Relaxed structures: P21/c As2S3(010) on R-3c Al2O3(0001)

2 cells of As2S3(010) on 5 of Al2O3(0001), with [100] along [10-10]; the film is strained by +3.5% and −3.4% in the plane and −0.3% along its normal. The learned potential PET-MAD placed the film on the substrate, for up to three pairs of terminations. DFT then relaxed up to 6 Å on each side of the interface, with the rest of the substrate held and the rest of the film rigid, and the same atoms of each slab alone.

The interface (80 Al, 32 As, 120 O and 48 S atoms), relaxed in r2SCAN+rVV10:
280
Lattice="0 8.2256 0 -11.8726 -4.1128 0 0 0 50.4" pbc="T T F"
Al -7.123 -1.37 7.687
Al -9.498 2.742 7.687
Al -4.748 2.742 7.687
Al 0.001 2.742 7.687
Al -2.374 6.855 7.687
O -11.069 -2.845 7.88
O -8.802 -1.332 7.88
O -4.053 -1.332 7.88
O -10.998 0.062 7.88
O -6.249 0.062 7.88
O -1.5 0.062 7.88
O -8.694 1.268 7.88
O -3.945 1.268 7.88
O -11.176 2.781 7.88
O -6.427 2.781 7.88
O -1.678 2.781 7.88
O -8.623 4.175 7.88
O -3.874 4.175 7.88
O -6.32 5.381 7.88
O -1.571 5.381 7.88
Al -9.498 -2.743 8.763
Al -7.123 1.37 8.763
Al -2.374 1.37 8.763
Al -4.749 5.483 8.763
Al 0 5.483 8.763
Al -9.498 0 9.026
Al -4.749 0 9.026
Al 0 0 9.026
Al -7.123 4.112 9.026
Al -2.374 4.112 9.026
O -8.02 -2.742 10.028
O -10.239 -1.463 10.026
O -5.489 -1.463 10.026
O -7.861 0.089 10.027
O -3.112 0.089 10.027
O -10.395 1.371 10.028
O -5.646 1.371 10.028
O -0.896 1.371 10.028
O -7.864 2.649 10.026
O -3.115 2.649 10.026
O -10.235 4.202 10.027
O -5.486 4.202 10.027
O -0.737 4.202 10.027
O -3.271 5.484 10.028
O -0.74 6.762 10.026
Al -7.123 -1.372 10.902
Al -9.498 2.741 10.902
Al -4.749 2.741 10.902
Al 0 2.741 10.902
Al -2.374 6.854 10.902
Al -9.498 -2.742 11.358
Al -7.124 1.371 11.358
Al -2.375 1.371 11.358
Al -4.749 5.484 11.358
Al 0 5.484 11.358
O -11.145 -2.631 12.204
O -8.578 -1.371 12.204
O -11.145 -0.111 12.204
O -6.396 -0.111 12.204
O -1.647 -0.111 12.204
O -8.771 1.482 12.204
O -4.022 1.482 12.204
O -10.953 2.742 12.204
O -6.203 2.742 12.204
O -1.454 2.742 12.204
O -8.771 4.001 12.204
O -4.022 4.001 12.204
O -6.396 5.595 12.204
O -1.647 5.595 12.204
O -3.829 6.855 12.204
Al -9.498 0 13.042
Al -4.749 0 13.042
Al 0 0 13.042
Al -7.124 4.113 13.042
Al -2.374 4.113 13.042
Al -7.124 -1.371 13.525
Al -9.498 2.742 13.525
Al -4.749 2.742 13.525
Al 0 2.742 13.525
Al -2.374 6.855 13.525
O -10.225 -1.259 14.363
O -5.476 -1.259 14.363
O -8.044 0 14.363
O -3.295 0 14.363
O -10.225 1.26 14.363
O -5.476 1.26 14.363
O -0.727 1.259 14.363
O -7.851 2.853 14.363
O -3.102 2.853 14.363
O -10.418 4.113 14.363
O -5.669 4.113 14.363
O -0.92 4.113 14.363
O -7.851 5.372 14.363
O -3.102 5.372 14.363
O -0.727 6.966 14.363
Al -9.498 -2.742 15.201
Al -7.124 1.371 15.201
Al -2.374 1.371 15.201
Al -4.749 5.484 15.201
Al 0 5.484 15.201
Al -9.498 0 15.683
Al -4.749 0 15.683
Al 0 0 15.683
Al -7.124 4.113 15.683
Al -2.374 4.113 15.683
O -10.953 -2.742 16.521
O -8.771 -1.482 16.521
O -11.145 0.111 16.521
O -6.396 0.111 16.521
O -1.647 0.111 16.521
O -8.578 1.371 16.521
O -3.829 1.371 16.521
O -11.145 2.631 16.521
O -6.396 2.63 16.521
O -1.647 2.631 16.521
O -8.771 4.224 16.521
O -4.022 4.224 16.521
O -6.203 5.484 16.521
O -1.454 5.484 16.521
O -4.022 6.743 16.521
Al -7.124 -1.371 17.36
Al -9.498 2.742 17.36
Al -4.749 2.742 17.36
Al 0 2.742 17.36
Al -2.374 6.855 17.36
Al -9.498 -2.742 17.842
Al -7.124 1.371 17.842
Al -2.374 1.371 17.842
Al -4.749 5.484 17.842
Al 0 5.484 17.842
O -7.851 -2.631 18.68
O -10.418 -1.371 18.68
O -5.669 -1.371 18.68
O -7.851 -0.111 18.68
O -3.102 -0.111 18.68
O -10.225 1.482 18.68
O -5.476 1.482 18.68
O -0.727 1.482 18.68
O -8.044 2.742 18.68
O -3.295 2.742 18.68
O -10.225 4.001 18.68
O -5.476 4.001 18.68
O -0.727 4.001 18.68
O -3.102 5.595 18.68
O -0.92 6.855 18.68
Al -11.871 -4.112 19.527
Al -9.496 0.003 19.528
Al -4.752 0.003 19.523
Al -7.122 4.11 19.517
Al -2.377 4.11 19.513
Al -11.865 -1.367 20.001
Al -7.126 -1.371 19.995
Al -9.498 2.741 19.995
Al -4.749 2.744 19.989
Al -2.376 6.849 19.989
O -6.219 0.003 20.845
O -8.767 1.272 20.85
O -4.009 1.266 20.834
O -6.389 2.839 20.83
O -1.635 2.835 20.837
O -8.607 4.125 20.846
O -3.841 4.122 20.836
O -6.382 5.389 20.849
O -11.136 -2.842 20.872
O -8.778 -1.281 20.854
O -4.008 -1.281 20.873
O -10.972 0.004 20.878
O -1.472 -0.001 20.863
O -11.136 2.835 20.886
O -1.621 5.394 20.863
Al -9.495 -2.741 21.841
Al -7.117 1.373 21.834
Al -2.379 1.375 21.803
Al -4.756 5.476 21.854
Al 0 5.481 21.883
Al -9.498 -0.003 22.125
Al -4.768 0.006 22.12
Al -0.006 0.003 22.137
Al -7.111 4.119 22.097
Al -2.36 4.106 22.09
O -7.811 2.707 22.939
O -3.082 2.688 22.932
O -10.204 -1.418 23.048
O -5.458 -1.408 23.023
O -7.914 0.097 22.97
O -3.18 0.126 22.995
O -10.363 1.31 23.048
O -5.62 1.322 22.994
O -0.88 1.331 23.023
O -10.304 4.207 23.044
O -5.549 4.208 22.994
O -0.809 4.206 23.024
O -7.998 5.421 22.989
O -3.242 5.4 22.982
O -0.722 6.828 23.049
Al -2.413 6.856 23.238
Al -7.132 -1.372 23.337
Al -9.463 2.737 23.292
Al -4.755 2.744 23.324
Al -0.005 2.758 23.424
S -3.626 2.791 25.498
S -8.473 -1.308 25.561
As -2.068 1.064 25.554
S -3.521 6.464 25.596
As -9.992 -3.037 25.701
S -8.676 2.308 25.676
S -0.098 2.407 25.919
As -1.806 5.111 26.274
As -10.38 0.983 26.395
S -5.974 0.354 26.588
S -6.138 4.44 26.594
S -0.155 6.482 27.227
As -7.602 -0.947 27.626
As -4.207 -0.797 27.576
As -4.455 3.111 27.614
As -7.84 3.294 27.6
S -2.553 0.73 27.804
S -9.517 4.797 27.949
S -2.788 4.532 28.244
S -9.334 0.407 28.367
S -5.704 0.601 30.268
S -5.704 4.714 30.268
S -0.364 0.597 30.433
S -0.364 4.71 30.433
As -7.327 -2.05 31.025
As -7.327 2.062 31.025
As -10.639 -2.034 31.135
As -10.639 2.078 31.135
S -3.017 2.853 31.262
S -3.017 6.966 31.262
S -8.956 0.811 32.101
S -8.956 4.924 32.101
As -4.692 0.015 32.237
As -4.692 4.128 32.237
As -1.403 0.007 32.345
As -1.403 4.119 32.345
S -6.283 -1.471 32.937
S -6.283 2.642 32.937
S -11.65 -1.448 33.105
S -11.65 2.665 33.105
S -3.334 2.557 35.057
S -3.334 6.669 35.057
S -8.68 -1.544 35.219
S -8.68 2.569 35.219
As -1.71 1.097 35.812
As -1.71 5.21 35.812
As -10.277 -3.024 35.92
As -10.277 1.089 35.92
S -6.027 0.298 36.05
S -6.027 4.411 36.05
S -0.087 2.355 36.897
S -0.087 6.468 36.897
As -4.346 -0.971 37.025
As -4.346 3.142 37.025
As -7.646 -0.956 37.141
As -7.646 3.157 37.141
S -2.751 0.509 37.73
S -2.751 4.622 37.73
S -9.281 0.492 37.89
S -9.281 4.604 37.89
S -5.737 0.672 39.913
S -5.737 4.784 39.913
S -0.404 0.658 40.018
S -0.404 4.771 40.018
As -10.674 -1.966 40.71
As -7.377 -1.976 40.668
As -10.674 2.147 40.71
As -7.377 2.137 40.668
S -3.061 2.918 40.922
S -3.061 7.031 40.922
S -8.999 0.879 41.706
S -8.999 4.992 41.706
As -4.734 0.087 41.867
As -4.734 4.2 41.867
As -1.401 0.082 41.955
As -1.401 4.195 41.955
S -6.35 -1.378 42.591
S -6.35 2.735 42.591
S -11.664 -1.393 42.669
S -11.664 2.72 42.669

The strained slab of P21/c As2S3(010) alone (32 As and 48 S atoms), relaxed in r2SCAN+rVV10:
80
Lattice="0 8.2256 0 -11.8726 -4.1128 0 0 0 30.24" pbc="T T F"
S -3.355 2.592 6.533
S -3.355 6.704 6.533
S -8.658 -1.539 6.619
S -8.658 2.573 6.619
As -1.74 1.142 7.259
As -1.74 5.254 7.259
As -10.284 -2.983 7.35
As -10.284 1.13 7.35
S -6.017 0.327 7.474
S -6.017 4.44 7.474
S -0.078 2.395 8.327
S -0.078 6.508 8.327
As -7.631 -0.927 8.537
As -4.349 -0.931 8.491
As -7.631 3.186 8.537
As -4.349 3.182 8.491
S -2.743 0.54 9.189
S -2.743 4.653 9.189
S -9.278 0.515 9.296
S -9.278 4.628 9.296
S -5.726 0.697 11.309
S -5.726 4.81 11.309
S -0.386 0.693 11.473
S -0.386 4.806 11.473
As -7.349 -1.954 12.066
As -7.349 2.159 12.066
As -10.66 -1.938 12.175
As -10.661 2.175 12.175
S -3.038 2.949 12.302
S -3.038 7.062 12.302
S -8.977 0.907 13.141
S -8.977 5.02 13.141
As -4.713 0.111 13.277
As -4.713 4.224 13.277
As -1.425 0.103 13.385
As -1.425 4.215 13.385
S -6.304 -1.375 13.977
S -6.304 2.738 13.977
S -11.671 -1.352 14.145
S -11.671 2.761 14.145
S -3.356 2.653 16.098
S -3.356 6.765 16.098
S -8.701 -1.448 16.259
S -8.701 2.665 16.259
As -1.731 1.193 16.853
As -1.731 5.306 16.853
As -10.298 -2.928 16.96
As -10.298 1.185 16.96
S -6.048 0.394 17.09
S -6.048 4.507 17.09
S -0.108 2.451 17.937
S -0.108 6.564 17.937
As -4.367 -0.875 18.065
As -4.367 3.238 18.065
As -7.667 -0.86 18.181
As -7.667 3.253 18.181
S -2.772 0.605 18.77
S -2.772 4.718 18.77
S -9.302 0.588 18.93
S -9.302 4.7 18.93
S -5.758 0.768 20.954
S -5.758 4.88 20.954
S -0.425 0.754 21.058
S -0.425 4.867 21.058
As -7.399 -1.88 21.708
As -7.399 2.233 21.708
As -10.695 -1.87 21.751
As -10.695 2.243 21.751
S -3.083 3.014 21.962
S -3.083 7.127 21.962
S -9.02 0.976 22.747
S -9.02 5.088 22.747
As -4.755 0.184 22.908
As -4.755 4.296 22.908
As -1.423 0.178 22.995
As -1.423 4.291 22.995
S -6.371 -1.282 23.632
S -6.371 2.831 23.632
S -11.685 -1.297 23.71
S -11.685 2.816 23.71
